Relaxed structures from a DFT study of these cases, among others:
- the reaction Zn* + F* + HBr(g) → ZnBr* + HF(g) at a top Zn atom (originally bonded to 5 F) on ZnF2(110)
- the reaction ZnBr* + F* → Zn vacancy + ZnFBr(g) at a top Zn atom (originally bonded to 5 F) on ZnF2(110)
- the reaction Zn* + 2 F* → Zn vacancy + ZnF2(g) at a top Zn atom (originally bonded to 5 F) on ZnF2(110)
- the reaction Zn* + 2 F* + HBr(g) → Zn vacancy + ZnFBr(g) + HF(g) at a top Zn atom (originally bonded to 5 F) on ZnF2(110)
- the vacancy left by removing a top Zn atom (originally bonded to 5 F) and 2 F on ZnF2(110)
- the etch reaction ZnF2(s) + HBr(g) → ZnFBr(g) + HF(g) of bulk ZnF2 (P42/mnm)
- the reaction Zn* + F* + SiBr4(g) → ZnBr* + SiFBr3(g) at a top Zn atom (originally bonded to 5 F) on ZnF2(110)
- the reaction Zn* + 2 F* + SiBr4(g) → Zn vacancy + ZnFBr(g) + SiFBr3(g) at a top Zn atom (originally bonded to 5 F) on ZnF2(110)

They can include metastable forms and reference structures, such as a clean host or a free molecule. Learned potentials proposed many of the starting structures, and made any amorphous part.

A molecule (1 Br, 1 F and 1 Zn atoms), relaxed in r2SCAN+rVV10:
3
pbc="F F F"
Zn -0.076 0.084 0.099
F -0.946 1.037 1.24
Br 1.022 -1.122 -1.339
